Relaxed surfaces of BaKBiUO7 (Imma)

Miller indices refer to the conventional cell with roughly a = 7.9 Å, b = 11.1 Å, c = 8.3 Å. A slab's termination, or an adsorbate's site, needn't be the most stable one. Unless it was free, the lattice is the bulk crystal's, which may come from another functional.

A (010) slab (4 Ba, 4 Bi, 4 K, 28 O and 4 U atoms), relaxed in r2SCAN with the first 20 atoms held:
44
Lattice="7.9566 0 0 0 8.3127 0 0 0 25.4458" pbc="T T F"
Ba 0 0 10.676
U 3.978 0 10.676
U 0 4.156 10.676
Ba 3.978 4.156 10.676
O 3.978 1.698 11.572
O 0 2.459 11.572
O 1.611 4.775 11.993
O 6.345 4.775 11.993
O 2.367 7.694 11.993
O 5.59 7.694 11.993
K 1.989 2.078 13.453
K 5.967 2.078 13.453
O 3.978 5.442 13.453
Bi 1.989 6.234 13.453
Bi 5.967 6.234 13.453
O 0 7.027 13.453
O 1.611 4.775 14.912
O 6.345 4.775 14.912
O 2.367 7.694 14.912
O 5.59 7.694 14.912
Bi 1.989 2.078 7.918
Bi 5.967 2.078 7.918
K 1.989 6.234 8.216
K 5.967 6.234 8.216
O 0 1.219 8.303
O 3.978 2.937 8.303
O 2.452 0.509 9.254
O 5.505 0.509 9.254
O 1.527 3.647 9.254
O 6.43 3.647 9.254
O 0 5.894 9.782
O 3.978 6.575 9.782
O 3.978 1.925 15.098
O 0 2.231 15.098
U 3.978 0.367 16.125
U 0 3.79 16.125
Ba 3.978 4.502 16.203
Ba 0 7.967 16.203
O 2.144 1.379 17.056
O 5.812 1.379 17.056
O 1.834 2.777 17.056
O 6.123 2.777 17.056
O 0 5.302 17.192
O 3.978 7.167 17.192

A (100) slab (6 Ba, 6 Bi, 6 K, 42 O and 6 U atoms), relaxed in r2SCAN:
66
Lattice="8.3127 0 0 0 11.1052 0 0 0 28.4906" pbc="T T F"
O 4.65 1.268 8.066
K 2.206 2.776 8.149
O 4.65 4.284 8.066
Bi 5.902 2.776 8.514
O 7.562 1.379 8.852
O 7.562 4.174 8.852
O 1.703 0.846 10.096
O 1.703 4.706 10.096
Ba 4.153 5.74 10.21
Ba 4.153 10.918 10.21
U 8.29 0.048 10.258
U 8.29 5.505 10.258
O 6.668 6.457 10.264
O 2.785 8.329 10.285
O 6.668 10.201 10.264
O 5.278 2.776 10.463
O 0.62 6.808 11.807
O 0.62 9.85 11.807
O 7.736 1.33 11.874
O 7.736 4.222 11.874
K 2.336 2.776 12.208
Bi 2.121 8.329 12.206
Bi 6.261 2.776 12.3
K 6.304 8.329 12.269
O 3.554 6.857 12.649
O 3.554 9.801 12.649
O 4.847 1.278 12.66
O 4.847 4.275 12.66
Ba 0.058 0.019 14.245
O 2.508 0.92 14.245
O 7.103 2.776 14.245
O 2.508 4.633 14.245
Ba 0.058 5.533 14.245
U 4.204 5.577 14.245
O 5.918 6.483 14.245
O 1.289 8.329 14.245
O 5.918 10.174 14.245
U 4.204 11.081 14.245
O 4.847 1.278 15.83
O 4.847 4.275 15.83
O 3.554 6.857 15.842
O 3.554 9.801 15.842
Bi 6.261 2.776 16.19
K 6.304 8.329 16.222
K 2.336 2.776 16.283
Bi 2.121 8.329 16.284
O 7.736 1.33 16.617
O 7.736 4.222 16.617
O 0.62 6.808 16.683
O 0.62 9.85 16.683
O 5.278 2.776 18.027
U 8.29 0.048 18.233
U 8.29 5.505 18.233
O 6.668 6.457 18.226
O 2.785 8.329 18.205
O 6.668 10.201 18.226
Ba 4.153 5.74 18.281
Ba 4.153 10.918 18.281
O 1.703 0.846 18.394
O 1.703 4.706 18.394
O 7.562 1.379 19.639
O 7.562 4.174 19.639
Bi 5.902 2.776 19.977
K 2.206 2.776 20.342
O 4.65 1.268 20.425
O 4.65 4.284 20.425

A (011) slab (4 Ba, 4 Bi, 4 K, 28 O and 4 U atoms), relaxed in r2SCAN with the first 18 atoms held:
44
Lattice="7.9566 0 0 3.9783 6.9359 0 0 0 28.9628" pbc="T T F"
O 6.345 4.975 12.219
O 9.568 4.975 12.219
Bi 1.989 2.932 12.512
Bi 5.967 2.932 12.512
Ba 3.978 6.4 12.512
U 7.957 6.4 12.512
O 2.367 0.889 12.806
O 5.59 0.889 12.806
O 7.957 2.457 13.146
O 7.957 6.099 14.408
O 2.367 3.226 14.555
O 5.59 3.226 14.555
O 3.978 5.644 15.017
K 1.989 0.441 15.839
K 5.967 0.441 15.839
U 3.978 3.909 15.839
Ba 7.957 3.909 15.839
O 3.978 2.175 16.662
O 1.707 1.145 8.205
O 6.249 1.145 8.205
O 7.957 3.486 8.312
U 7.957 1.736 9.091
Ba 3.978 1.982 9.307
K 6.133 5.325 9.301
K 9.78 5.325 9.301
O 3.978 6.899 9.984
O 1.604 2.621 10.501
O 6.352 2.621 10.501
O 7.957 6.724 10.604
O 3.978 3.402 11.878
O 5.66 4.649 17.072
O 10.253 4.649 17.072
O 7.957 1.785 17.364
O 1.69 0.087 18.904
O 6.267 0.087 18.904
Bi 5.921 4.941 19.094
Bi 9.993 4.941 19.094
O 7.957 5.528 19.103
U 7.957 1.475 19.257
Ba 3.978 1.532 19.371
O 6.31 2.926 19.519
O 9.604 2.926 19.519
O 3.978 4.467 19.757
O 7.957 1.056 21.014

A (110) slab (8 Ba, 8 Bi, 8 K, 56 O and 8 U atoms), relaxed in r2SCAN with the first 34 atoms held:
88
Lattice="7.9958 0 0 -0.6462 14.2027 0 0 0 28.7357" pbc="T T F"
O 0.507 4.449 12.668
O 3.406 4.95 12.689
O 4.182 11.55 12.668
O 7.08 12.052 12.689
Bi 0.064 2.471 13.211
Ba 4.062 2.471 13.211
U 1.901 6.022 13.211
K 5.899 6.022 13.211
Ba -0.259 9.573 13.211
Bi 3.739 9.573 13.211
K 1.578 13.123 13.211
U 5.576 13.123 13.211
O 0.397 7.094 13.732
O 4.071 14.195 13.732
O 7.617 0.494 13.754
O 3.296 7.595 13.754
O 6.476 3.216 14.368
O 2.155 10.317 14.368
O 1.465 2.397 14.828
O 5.14 9.498 14.828
O 2.11 5.425 15.287
O 5.785 12.526 15.287
O 4.003 3.16 15.902
O 5.78 5.505 15.923
O -0.318 10.262 15.902
O 1.459 12.606 15.923
Ba 0.206 0.125 16.445
K 4.204 0.125 16.445
Bi 2.043 3.676 16.445
U 6.041 3.676 16.445
K -0.117 7.227 16.445
Ba 3.881 7.227 16.445
U 1.72 10.777 16.445
Bi 5.718 10.777 16.445
O 7.342 7.574 8.23
O 0.54 7.12 8.481
O 4.954 0.024 8.73
O 6.056 3.085 9.002
O 1.811 10.182 9.004
O 1.913 3.014 9.394
O 5.549 10.084 9.433
O 0.149 0.833 9.565
O 3.791 7.856 9.563
K 3.93 4.779 9.839
K -0.405 11.95 9.846
Bi 6.021 1.287 9.924
Ba 3.663 11.928 9.864
U 2.13 1.229 9.997
Ba -0.124 4.573 9.997
U 5.795 8.3 9.987
Bi 1.791 8.482 10.053
O 6.044 6.48 10.5
O 1.695 13.587 10.479
O -0.277 8.814 10.644
O 4.006 1.784 10.695
O 1.688 6.637 11.085
O 5.432 13.758 11.202
O 6.634 2.533 11.649
O 2.239 9.618 11.758
O 1.641 1.739 12.056
O 5.306 8.819 12.063
O 6.289 1.809 16.993
O 0.117 4.199 16.998
O 1.977 8.981 17.02
O 3.753 11.339 16.996
O 5.613 9.084 17.63
O 1.963 1.926 17.662
O 2.618 4.985 18.052
O 6.271 11.983 18.196
O 5.665 4.117 18.443
O 1.378 11.282 18.634
O 4.361 7.165 19.188
O 0.165 14.021 19.164
O 7.205 7.193 19.25
O 3.648 0.164 19.54
Ba 0.179 4.794 19.531
Ba 3.791 11.938 19.453
K 5.859 1.757 19.622
U 2.052 1.333 19.728
U 5.826 8.455 19.699
Bi -0.282 11.872 19.71
Bi 3.78 5.022 19.815
K 1.834 8.349 19.829
O 7.32 9.723 20.205
O 0.488 2.303 20.312
O 3.267 2.806 20.261
O 4.479 9.666 20.39
O 2.137 5.835 20.734

A (001) slab (18 Ba, 18 Bi, 18 K, 126 O and 18 U atoms), relaxed in r2SCAN with the first 69 atoms held:
198
Lattice="11.1052 0 0 0 23.8698 0 0 0 28.269" pbc="T T F"
O 8.329 3.978 12.056
O 8.329 11.935 12.056
O 8.329 19.892 12.056
O 0.896 0 12.468
O 4.657 0 12.468
O 0.896 7.957 12.468
O 4.657 7.957 12.468
O 0.896 15.913 12.468
O 4.657 15.913 12.468
K 2.776 1.989 12.849
Bi 8.329 1.989 12.849
K 2.776 5.967 12.849
Bi 8.329 5.967 12.849
K 2.776 9.946 12.849
Bi 8.329 9.946 12.849
K 2.776 13.924 12.849
Bi 8.329 13.924 12.849
K 2.776 17.902 12.849
Bi 8.329 17.902 12.849
K 2.776 21.881 12.849
Bi 8.329 21.881 12.849
O 0.896 3.978 13.229
O 4.657 3.978 13.229
O 0.896 11.935 13.229
O 4.657 11.935 13.229
O 0.896 19.892 13.229
O 4.657 19.892 13.229
O 8.329 0 13.641
O 8.329 7.957 13.641
O 8.329 15.913 13.641
O 6.869 2.367 14.308
O 9.788 2.367 14.308
O 6.869 5.59 14.308
O 9.788 5.59 14.308
O 6.869 10.324 14.308
O 9.788 10.324 14.308
O 6.869 13.546 14.308
O 9.788 13.546 14.308
O 6.869 18.28 14.308
O 9.788 18.28 14.308
O 6.869 21.503 14.308
O 9.788 21.503 14.308
Ba 0 0 14.927
Ba 5.553 0 14.927
U 0 3.978 14.927
U 5.553 3.978 14.927
Ba 0 7.957 14.927
Ba 5.553 7.957 14.927
U 0 11.935 14.927
U 5.553 11.935 14.927
Ba 0 15.913 14.927
Ba 5.553 15.913 14.927
U 0 19.892 14.927
U 5.553 19.892 14.927
O 1.317 2.367 15.546
O 4.236 2.367 15.546
O 1.317 5.59 15.546
O 4.236 5.59 15.546
O 1.317 10.324 15.546
O 4.236 10.324 15.546
O 1.317 13.546 15.546
O 4.236 13.546 15.546
O 1.317 18.28 15.546
O 4.236 18.28 15.546
O 1.317 21.503 15.546
O 4.236 21.503 15.546
O 2.776 0 16.213
O 2.776 7.957 16.213
O 2.776 15.913 16.213
O 2.776 15.947 7.976
O 2.776 23.836 7.976
O 2.776 19.892 8.398
Bi 2.776 1.988 8.711
Bi 2.776 13.925 8.711
O 7.649 3.965 8.781
O 9.009 3.965 8.781
O 7.649 11.948 8.781
O 9.009 11.948 8.781
Bi 2.776 17.817 8.778
O 7.651 19.892 8.765
O 9.007 19.892 8.765
Bi 2.776 21.966 8.778
Bi 2.776 5.867 8.864
K 8.329 6.373 8.934
K 8.329 9.54 8.934
Bi 2.776 10.046 8.864
K 8.329 17.481 8.89
K 8.329 22.302 8.89
K 8.329 1.553 8.96
K 8.329 14.36 8.96
O 6.27 7.957 9.051
O 10.388 7.957 9.051
O 6.258 15.944 9.059
O 10.399 15.944 9.059
O 6.258 23.839 9.059
O 10.399 23.839 9.059
O 2.776 4.022 9.673
O 2.776 11.891 9.673
O 1.306 1.663 10.142
O 4.246 1.663 10.142
O 1.306 14.25 10.142
O 4.246 14.25 10.142
O 1.299 6.299 10.204
O 4.254 6.299 10.204
O 1.299 9.614 10.204
O 4.254 9.614 10.204
O 1.303 17.7 10.231
O 4.249 17.7 10.231
O 1.303 22.083 10.231
O 4.249 22.083 10.231
Ba 5.702 3.946 10.773
Ba 10.956 3.946 10.773
U 0.014 7.957 10.783
U 5.538 7.957 10.783
Ba 5.702 11.967 10.773
Ba 10.956 11.967 10.773
U 0.057 15.929 10.763
U 5.496 15.929 10.763
Ba 5.785 19.892 10.785
Ba 10.873 19.892 10.785
U 0.057 23.854 10.763
U 5.496 23.854 10.763
O 6.885 1.585 11.367
O 9.773 1.585 11.367
O 6.9 6.357 11.363
O 9.758 6.357 11.363
O 6.9 9.556 11.363
O 9.758 9.556 11.363
O 6.885 14.328 11.367
O 9.773 14.328 11.367
O 6.902 17.486 11.361
O 9.756 17.486 11.361
O 6.902 22.297 11.361
O 9.756 22.297 11.361
O 6.361 19.892 16.641
O 10.297 19.892 16.641
O 6.385 3.984 16.672
O 10.273 3.984 16.672
O 6.385 11.93 16.672
O 10.273 11.93 16.672
Bi 2.776 1.95 16.981
K 8.329 1.961 16.999
Bi 2.776 5.997 16.993
K 8.329 5.988 16.965
Bi 2.776 9.917 16.993
K 8.329 9.926 16.965
Bi 2.776 13.964 16.981
K 8.329 13.952 16.999
Bi 2.776 17.913 17.022
K 8.329 17.947 17.036
K 8.329 21.836 17.036
Bi 2.776 21.87 17.022
O 6.548 0.023 17.288
O 10.11 0.023 17.288
O 6.558 7.957 17.254
O 10.1 7.957 17.254
O 6.548 15.89 17.288
O 10.11 15.89 17.288
O 2.776 3.989 17.802
O 2.776 11.924 17.802
O 2.776 19.892 17.829
O 1.321 1.593 18.438
O 4.231 1.593 18.438
O 1.307 6.426 18.429
O 4.245 6.426 18.429
O 1.307 9.487 18.429
O 4.245 9.487 18.429
O 1.321 14.32 18.438
O 4.231 14.32 18.438
O 1.278 17.397 18.432
O 4.275 17.397 18.432
O 1.278 22.386 18.432
O 4.275 22.386 18.432
O 8.329 19.892 18.921
Ba 0.203 3.996 19.039
Ba 5.349 3.996 19.039
U 5.643 7.957 19.031
U 11.015 7.957 19.031
Ba 0.203 11.917 19.039
Ba 5.349 11.917 19.039
U 5.606 0.054 19.052
U 11.052 0.054 19.052
U 5.606 15.859 19.052
U 11.052 15.859 19.052
Ba 5.83 19.892 19.195
Ba 10.828 19.892 19.195
O 6.544 1.634 19.665
O 10.113 1.634 19.665
O 6.579 6.402 19.674
O 10.079 6.402 19.674
O 6.579 9.511 19.674
O 10.079 9.511 19.674
O 6.544 14.279 19.665
O 10.113 14.279 19.665
O 6.532 17.31 19.863
O 10.126 17.31 19.863
O 6.532 22.473 19.863
O 10.126 22.473 19.863

A (010) slab (8 Ba, 8 Bi, 8 K, 56 O and 8 U atoms), relaxed in r2SCAN:
88
Lattice="7.9566 0 0 0 16.6253 0 0 0 26.9052" pbc="T T F"
O 0 9.94 7.323
O 3.978 10.545 7.298
Bi 1.984 10.323 7.974
Bi 5.972 10.323 7.974
K 2.015 6.078 8.141
K 5.942 6.078 8.141
O 2.265 8.69 9.198
O 5.691 8.69 9.198
O 1.631 3.816 9.398
O 6.325 3.816 9.398
O 1.726 11.754 9.382
O 6.23 11.754 9.382
O 0 6.001 9.607
O 3.978 15.15 9.62
O 2.408 0.872 9.714
O 5.549 0.872 9.714
O 3.978 6.541 9.843
O 0 14.063 9.882
Ba 0 0.009 10.545
U 0 4.187 10.516
U 3.978 0.141 10.65
U 3.978 8.279 10.632
U 0 12.416 10.705
Ba 3.978 12.817 10.669
Ba 3.978 4.002 10.794
Ba 0 8.163 10.898
O 3.978 10.068 11.264
O 0 2.455 11.468
O 0 10.713 11.555
O 3.978 1.675 11.866
O 1.582 4.89 11.944
O 6.374 4.89 11.944
O 2.367 15.891 11.929
O 5.59 15.891 11.929
O 2.442 7.766 12.026
O 5.515 7.766 12.026
O 1.594 13.005 12.03
O 6.363 13.005 12.03
K 1.843 1.979 13.453
K 6.114 1.979 13.453
O 3.978 5.435 13.453
Bi 1.995 6.227 13.453
Bi 5.961 6.227 13.453
O 0 7.114 13.453
K 2.062 10.516 13.453
K 5.895 10.516 13.453
O 3.978 13.675 13.453
Bi 1.988 14.537 13.453
Bi 5.968 14.537 13.453
O 0 15.325 13.453
O 2.442 7.766 14.879
O 5.515 7.766 14.879
O 1.594 13.005 14.876
O 6.363 13.005 14.876
O 3.978 1.675 15.04
O 1.582 4.89 14.961
O 6.374 4.89 14.961
O 2.367 15.891 14.976
O 5.59 15.891 14.976
O 0 2.455 15.437
O 0 10.713 15.35
O 3.978 10.068 15.641
Ba 0 8.163 16.007
Ba 3.978 4.002 16.111
U 0 12.416 16.201
Ba 3.978 12.817 16.237
U 3.978 0.141 16.256
U 3.978 8.279 16.273
Ba 0 0.009 16.361
U 0 4.187 16.389
O 0 14.063 17.024
O 3.978 6.541 17.062
O 2.408 0.872 17.191
O 5.549 0.872 17.191
O 0 6.001 17.298
O 3.978 15.15 17.286
O 1.631 3.816 17.507
O 6.325 3.816 17.507
O 1.726 11.754 17.524
O 6.23 11.754 17.524
O 2.265 8.69 17.707
O 5.691 8.69 17.707
K 2.015 6.078 18.764
K 5.942 6.078 18.764
Bi 1.984 10.323 18.931
Bi 5.972 10.323 18.931
O 0 9.94 19.583
O 3.978 10.545 19.607

A (010) slab (8 Ba, 8 Bi, 8 K, 56 O and 8 U atoms), relaxed in r2SCAN:
88
Lattice="7.9566 0 0 0 16.6253 0 0 0 26.9052" pbc="T T F"
O 3.978 10.589 7.332
O 0 9.776 7.389
Bi 1.977 10.311 7.963
Bi 5.979 10.311 7.963
K 1.995 6.142 8.143
K 5.961 6.142 8.143
O 2.293 8.696 9.22
O 5.664 8.696 9.22
O 1.625 3.852 9.383
O 6.332 3.852 9.383
O 1.693 11.727 9.397
O 6.264 11.727 9.397
O 2.414 0.862 9.721
O 5.543 0.862 9.721
O 0 6.021 9.653
O 3.978 15.141 9.66
O 3.978 6.531 9.833
O 0 14.062 9.863
U 0 4.196 10.514
U 3.978 8.269 10.639
Ba 3.978 12.766 10.645
Ba 0 16.61 10.562
U 3.978 0.142 10.668
U 0 12.421 10.708
Ba 3.978 4.016 10.775
Ba 0 8.216 10.898
O 3.978 10.052 11.304
O 0 2.451 11.438
O 0 10.737 11.604
O 3.978 1.687 11.864
O 2.364 15.923 11.944
O 5.593 15.923 11.944
O 1.581 4.841 11.96
O 6.375 4.841 11.96
O 2.43 7.732 12.023
O 5.527 7.732 12.023
O 1.608 13.029 12.022
O 6.348 13.029 12.022
K 1.839 2.038 13.453
K 6.118 2.038 13.453
O 3.978 5.413 13.453
Bi 1.992 6.208 13.453
Bi 5.965 6.208 13.453
O 0 7.086 13.453
K 2.072 10.536 13.453
K 5.885 10.536 13.453
O 3.978 13.69 13.453
Bi 1.994 14.542 13.453
Bi 5.963 14.542 13.453
O 0 15.329 13.453
O 1.581 4.841 14.946
O 6.375 4.841 14.946
O 2.43 7.732 14.882
O 5.527 7.732 14.882
O 1.608 13.029 14.884
O 6.348 13.029 14.884
O 3.978 1.687 15.042
O 2.364 15.923 14.961
O 5.593 15.923 14.961
O 0 10.737 15.302
O 0 2.451 15.467
O 3.978 10.052 15.601
Ba 0 8.216 16.007
Ba 3.978 4.016 16.13
U 3.978 0.142 16.237
U 0 12.421 16.197
U 3.978 8.269 16.266
Ba 3.978 12.766 16.26
Ba 0 16.61 16.343
U 0 4.196 16.391
O 0 14.062 17.042
O 3.978 6.531 17.072
O 2.414 0.862 17.185
O 5.543 0.862 17.185
O 3.978 15.141 17.245
O 0 6.021 17.252
O 1.625 3.852 17.522
O 6.332 3.852 17.522
O 1.693 11.727 17.508
O 6.264 11.727 17.508
O 2.293 8.696 17.685
O 5.664 8.696 17.685
K 1.995 6.142 18.762
K 5.961 6.142 18.762
Bi 1.977 10.311 18.943
Bi 5.979 10.311 18.943
O 0 9.776 19.516
O 3.978 10.589 19.573
